Monoclinic Sc6SiGe2Br6 from first principles

This crystal was built from Sc2GeAt2 (R-3m; itself a constructed crystal) by replacing At by Br, then replacing 33.3% of the Ge by Si in an ordered pattern.

Method
r2SCAN+D3(BJ): meta-GGA DFT (VASP), gave the structure
HSE06+D3(BJ): hybrid DFT (VASP), at the r2SCAN+D3(BJ) geometry
rev-vdW-DF2: plane-wave DFT (Quantum ESPRESSO), relaxed for itself
v2-sregTM: meta-GGA DFT (VASP), at the r2SCAN+D3(BJ) geometry

Computing times, on virtual CPUs of a shared Intel Xeon server
Method | k-points | One run
r2SCAN+D3(BJ) (VASP) | 6×6×3 | not given
rev-vdW-DF2 (Quantum ESPRESSO) | 6×6×3 | 4.1 min on 16 CPUs
v2-sregTM (VASP) | 6×6×3 | not given
HSE06+D3(BJ) (VASP) | 3×3×2 | not given
One run is the wall time to compute the 15-atom cell from scratch, at fixed geometry with those k-points, plus any analysis of its bands, orbitals and charges, which differs between methods.

The formation energy's elemental references include the Br2 molecule. v2-sregTM is a simplified and regularised form of Tao and Mo's meta-GGA. v2-sregTM typically makes a semiconductor's gap 0.9 eV too narrow. The density of states is a broadened average over interpolated bands, and can be 20% or more from the value at the Fermi level itself.

Structure
{"space_group": "C2/m (No. 12)", "abc_angstrom": [6.656, 11.529, 9.813], "angles": [90, 103.08, 90], "sites": [["Sc", "8j", 0.3868, 0.3339, 0.1585], ["Sc", "4i", 0.3851, 0, 0.1585], ["Si", "2a", 0, 0, 0], ["Ge", "4g", 0, 0.3333, 0], ["Br", "8j", 0.2783, 0.1667, 0.3344], ["Br", "4i", 0.2219, 0, 0.6656]]}

Properties
Band gap (eV): r2SCAN+D3(BJ) gives 0.03, HSE06+D3(BJ) gives 0.25, rev-vdW-DF2 gives 0.00, v2-sregTM gives 0.00
Formation energy (eV/atom): r2SCAN+D3(BJ) gives −1.627, rev-vdW-DF2 gives −1.505
Volume per atom (Å³): r2SCAN+D3(BJ) gives 24.45, rev-vdW-DF2 gives 24.35
Density of states within 0.4 eV of E_F (states/eV per atom): rev-vdW-DF2 gives 0.23, v2-sregTM gives 0.21